Relaxed structures from a DFT study of gaseous HNO; name: nitroxyl

They can include metastable forms and fragments. An ion may have rearranged or come apart. Learned potentials proposed many of the starting structures.

The neutral form of N(O)H (1 H, 1 N and 1 O atoms, singlet), relaxed in ωB97X-D3(BJ):
3
pbc="F F F"
N -0.4 0.143 0.116
O 0.256 0.377 -0.855
H 0.144 -0.519 0.739

The cation of N(O)H (1 H, 1 N and 1 O atoms, charge +1, doublet), relaxed in ωB97X-D3(BJ):
3
pbc="F F F"
N -0.319 0.103 0.078
O 0.166 0.445 -0.87
H 0.153 -0.548 0.792

The anion of N(O)H (1 H, 1 N and 1 O atoms, charge -1, doublet), relaxed in ωB97X-D3(BJ):
3
pbc="F F F"
N -0.42 0.149 0.174
O 0.285 0.388 -0.915
H 0.135 -0.538 0.741
